Relaxed structures: Pbca ZnAs(010) on Pbam PbZrO3(011)

2 cells of ZnAs(010) on 1 of PbZrO3(011), with [100] along [100]; the film is strained by +3.9% and −4.6% in the plane and +0.3% along its normal. The learned potential PET-MAD placed the film on the substrate, for up to three pairs of terminations. DFT then relaxed up to 6 Å on each side of the interface, with the rest of the substrate held and the rest of the film rigid, and the same atoms of each slab alone.

The interface (56 As, 72 O, 24 Pb, 56 Zn and 24 Zr atoms), relaxed in r2SCAN+rVV10:
232
Lattice="5.8805 0 0 0 14.369 0 0 0 60.48" pbc="T T F"
O 1.962 10.779 7.608
O 0.887 3.331 7.919
Pb 1.995 8.685 8.346
Pb 0.787 1.227 8.351
O 4.571 1.221 9.024
Zr 1.446 4.715 9.172
O 3.116 5.752 9.223
Zr 1.52 11.809 9.172
O 4.006 8.548 9.26
O 5.697 12.729 9.601
O 0.09 5.978 9.757
O 2.853 13.033 9.921
O 1.382 10.15 10.305
Zr 4.314 6.905 10.448
Pb 4.3 3.116 10.533
Zr 4.43 14.151 10.468
O 1.877 3.508 10.713
Pb 4.558 10.308 10.718
O 0.413 0.813 11.115
O 3.366 1.279 11.553
O 2.672 7.774 11.653
O 5.533 8.262 11.674
O 4.085 5.456 12.073
Zr 1.476 2.117 12.233
Zr 1.469 9.303 12.268
Pb 1.137 13.052 12.335
Pb 1.73 5.789 12.381
O 4.64 13.194 12.427
O 3.015 10.55 12.888
O 0.057 10.751 12.866
O 5.811 3.183 13.106
O 2.872 3.146 13.509
O 1.622 0.632 13.712
Pb 4.129 0.967 13.944
Zr 4.46 4.531 13.928
Pb 4.649 8.094 13.904
Zr 4.36 11.719 13.923
O 1.176 8.431 14.138
O 2.759 5.789 14.478
O 5.699 6.011 14.633
O 0.182 12.675 14.909
O 3.122 12.897 15.064
O 4.705 10.255 15.404
Pb 1.752 3.35 15.598
Zr 1.52 6.967 15.619
Pb 1.231 10.592 15.638
Zr 1.42 14.155 15.614
O 4.259 3.685 15.83
O 2.94 1.213 16.133
O 0 1.095 16.303
O 2.94 8.07 16.604
O 0 7.952 16.774
O 1.319 5.481 17.077
Zr 4.46 2.199 17.289
Pb 4.692 5.816 17.309
Zr 4.36 9.38 17.294
Pb 4.172 12.943 17.27
O 1.764 13.28 17.503
O 0.182 10.638 17.844
O 3.122 10.86 17.998
O 2.759 3.154 18.275
O 5.699 3.377 18.429
O 4.116 0.735 18.769
Pb 1.709 1.071 19.003
Zr 1.52 4.634 18.979
Pb 1.189 8.198 18.963
Zr 1.42 11.816 18.984
O 4.562 8.533 19.195
O 0 6.062 19.498
O 2.94 5.944 19.668
O 0 12.919 19.97
O 2.94 12.801 20.14
O 1.622 10.33 20.442
Pb 4.649 3.423 20.635
Zr 4.36 7.048 20.654
Pb 4.129 10.665 20.675
Zr 4.46 14.229 20.659
O 1.176 3.759 20.869
O 2.759 1.118 21.209
O 5.699 1.34 21.363
O 0.182 8.003 21.64
O 3.122 8.225 21.794
O 4.705 5.584 22.135
Zr 1.52 2.295 22.349
Zr 1.42 9.483 22.344
Pb 1.752 13.047 22.328
Pb 1.231 5.92 22.368
O 4.312 13.364 22.529
O 2.974 10.905 22.831
O 0.039 10.789 23.104
O 2.829 3.486 23.371
O 5.838 3.286 23.483
O 1.286 0.874 23.844
Pb 4.761 1.012 23.996
Zr 4.423 4.67 24.005
Pb 4.18 8.244 23.981
Zr 4.438 11.887 24.024
O 1.8 8.65 24.231
O 0.163 5.916 24.698
O 3.115 6.216 24.665
O 2.746 12.912 24.838
O 5.666 13.182 25.081
Pb 1.583 3.393 25.648
O 4.105 10.558 25.616
Zr 1.529 7.061 25.78
Pb 1.708 10.466 25.793
Zr 1.57 14.242 25.759
O 4.069 3.782 25.881
O 0.012 1.417 26.282
O 2.88 1.352 26.355
O 0.069 8.388 26.393
O 2.902 8.386 26.696
Zr 4.461 2.282 27.293
Pb 4.307 5.784 27.277
Zr 4.53 9.359 27.31
Pb 4.734 13.085 27.297
O 1.845 5.792 27.353
O 1.254 13.24 27.483
O 5.18 11.061 28.123
O 5.178 3.884 28.23
Zn 1.383 5.896 29.234
Zn 1.416 13.153 29.391
As 5.48 7.71 29.622
As 5.425 0.597 29.673
As 2.459 2.616 29.701
As 2.452 9.814 29.685
Zn 4.497 11.302 29.964
Zn 4.52 4.091 30.065
As 3.753 6.314 30.739
As 3.732 13.494 30.746
As 0.973 4.149 30.86
As 0.939 11.298 30.878
Zn 1.693 0.761 31.119
Zn 1.742 7.908 31.077
Zn 4.325 1.981 31.323
Zn 4.437 9.209 31.267
Zn 4.799 5.999 33.014
Zn 4.776 13.174 33.023
Zn 1.891 4.319 33.067
Zn 1.889 11.486 33.075
As 0.813 0.472 33.383
As 0.833 7.662 33.359
As 3.708 2.616 33.519
As 3.732 9.791 33.48
As 5.378 4.066 34.481
As 2.439 6.212 34.481
As 5.378 11.251 34.481
As 2.439 13.397 34.481
Zn 4.32 0.706 34.816
Zn 1.385 2.393 34.81
Zn 4.32 7.891 34.816
Zn 1.385 9.578 34.81
Zn 4.326 4.291 36.683
Zn 1.386 5.988 36.681
Zn 4.326 11.476 36.683
Zn 1.386 13.172 36.681
As 5.378 0.469 37.012
As 2.438 2.621 37.01
As 5.378 7.654 37.012
As 2.438 9.806 37.01
As 0.827 4.066 38.098
As 3.767 6.21 38.102
As 0.827 11.25 38.098
As 3.767 13.395 38.102
Zn 1.887 0.707 38.436
Zn 4.824 2.387 38.431
Zn 1.887 7.892 38.436
Zn 4.824 9.572 38.431
Zn 1.881 4.297 40.296
Zn 4.822 5.985 40.302
Zn 1.881 11.481 40.296
Zn 4.822 13.17 40.302
As 0.828 0.473 40.633
As 3.768 2.621 40.629
As 0.828 7.658 40.633
As 3.768 9.806 40.629
As 5.378 4.066 41.72
As 2.439 6.212 41.719
As 5.378 11.251 41.72
As 2.439 13.397 41.719
Zn 1.385 2.393 42.048
Zn 1.385 9.578 42.048
Zn 4.32 0.706 42.055
Zn 4.32 7.891 42.055
Zn 4.326 4.291 43.921
Zn 1.386 5.988 43.919
Zn 4.326 11.476 43.921
Zn 1.386 13.172 43.919
As 2.438 2.621 44.248
As 2.438 9.806 44.248
As 5.378 0.469 44.25
As 5.378 7.654 44.25
As 0.827 4.066 45.336
As 3.767 6.21 45.34
As 0.827 11.25 45.336
As 3.767 13.395 45.34
Zn 1.887 0.707 45.675
Zn 4.824 2.387 45.669
Zn 1.887 7.892 45.675
Zn 4.824 9.572 45.669
Zn 1.881 4.297 47.534
Zn 4.822 5.985 47.54
Zn 1.881 11.481 47.534
Zn 4.822 13.17 47.54
As 0.828 0.473 47.871
As 3.768 2.621 47.867
As 0.828 7.658 47.871
As 3.768 9.806 47.867
As 5.44 4.083 48.904
As 2.499 6.195 48.906
As 5.44 11.268 48.904
As 2.499 13.379 48.906
Zn 4.348 0.704 49.258
Zn 1.415 2.395 49.254
Zn 4.348 7.888 49.258
Zn 1.415 9.58 49.254
Zn 5.189 5.071 51.137
Zn 2.253 5.197 51.138
Zn 5.189 12.256 51.137
Zn 2.253 12.382 51.138
As 5.259 0.39 51.501
As 2.317 2.697 51.503
As 5.259 7.574 51.501
As 2.317 9.882 51.503
Zn 1.763 0.391 52.061
Zn 4.703 2.691 52.066
Zn 1.763 7.576 52.061
Zn 4.703 9.876 52.066
As 0.729 3.997 52.888
As 3.671 6.273 52.891
As 0.729 11.182 52.888
As 3.671 13.457 52.891

The strained slab of Pbca ZnAs(010) alone (56 As and 56 Zn atoms), relaxed in r2SCAN+rVV10:
112
Lattice="5.8805 0 0 0 14.369 0 0 0 38.4" pbc="T T F"
As 5.541 0.381 7.471
As 2.599 2.686 7.47
As 5.541 7.566 7.471
As 2.599 9.871 7.47
Zn 4.502 3.981 8.287
Zn 1.564 6.271 8.287
Zn 4.502 11.165 8.287
Zn 1.564 13.455 8.287
As 1.002 3.986 8.867
As 3.944 6.266 8.869
As 1.002 11.171 8.867
As 3.944 13.45 8.869
Zn 1.077 1.464 9.21
Zn 4.014 1.602 9.209
Zn 1.077 8.648 9.21
Zn 4.014 8.787 9.209
Zn 1.91 4.274 11.113
Zn 4.851 5.984 11.117
Zn 1.91 11.459 11.113
Zn 4.851 13.169 11.117
As 0.83 0.485 11.461
As 3.77 2.586 11.459
As 0.83 7.669 11.461
As 3.77 9.771 11.459
As 5.428 4.054 12.505
As 2.49 6.2 12.505
As 5.428 11.239 12.505
As 2.49 13.385 12.505
Zn 4.37 0.694 12.84
Zn 1.436 2.381 12.833
Zn 4.37 7.879 12.84
Zn 1.436 9.566 12.833
Zn 4.377 4.279 14.706
Zn 1.437 5.976 14.704
Zn 4.377 11.463 14.706
Zn 1.437 13.16 14.704
As 5.428 0.457 15.036
As 2.488 2.609 15.033
As 5.428 7.642 15.036
As 2.488 9.794 15.033
As 0.877 4.053 16.122
As 3.818 6.198 16.125
As 0.877 11.238 16.122
As 3.818 13.383 16.125
Zn 1.937 0.695 16.46
Zn 4.874 2.375 16.454
Zn 1.937 7.88 16.46
Zn 4.874 9.559 16.454
Zn 1.931 4.285 18.32
Zn 4.873 5.973 18.325
Zn 1.931 11.469 18.32
Zn 4.873 13.158 18.325
As 0.879 0.461 18.656
As 3.818 2.609 18.652
As 0.879 7.645 18.656
As 3.818 9.794 18.652
As 5.428 4.054 19.743
As 2.49 6.2 19.743
As 5.428 11.239 19.743
As 2.49 13.385 19.743
Zn 4.37 0.694 20.078
Zn 1.436 2.381 20.072
Zn 4.37 7.879 20.078
Zn 1.436 9.566 20.072
Zn 4.377 4.279 21.945
Zn 1.437 5.976 21.942
Zn 4.377 11.463 21.945
Zn 1.437 13.16 21.942
As 5.428 0.457 22.274
As 2.488 2.609 22.272
As 5.428 7.642 22.274
As 2.488 9.794 22.272
As 0.877 4.053 23.36
As 3.818 6.198 23.363
As 0.877 11.238 23.36
As 3.818 13.383 23.363
Zn 1.937 0.695 23.698
Zn 4.874 2.375 23.693
Zn 1.937 7.88 23.698
Zn 4.874 9.559 23.693
Zn 1.931 4.285 25.558
Zn 4.873 5.973 25.563
Zn 1.931 11.469 25.558
Zn 4.873 13.158 25.563
As 0.879 0.461 25.895
As 3.818 2.609 25.891
As 0.879 7.645 25.895
As 3.818 9.794 25.891
As 5.491 4.071 26.928
As 2.55 6.183 26.93
As 5.491 11.255 26.928
As 2.55 13.367 26.93
Zn 4.398 0.692 27.282
Zn 1.466 2.383 27.277
Zn 4.398 7.876 27.282
Zn 1.466 9.568 27.277
Zn 5.239 5.059 29.161
Zn 2.304 5.185 29.161
Zn 5.239 12.243 29.161
Zn 2.304 12.369 29.161
As 5.309 0.378 29.525
As 2.367 2.685 29.526
As 5.309 7.562 29.525
As 2.367 9.87 29.526
Zn 1.813 0.379 30.084
Zn 4.754 2.679 30.09
Zn 1.813 7.564 30.084
Zn 4.754 9.864 30.09
As 0.78 3.985 30.912
As 3.722 6.261 30.914
As 0.78 11.17 30.912
As 3.722 13.445 30.914
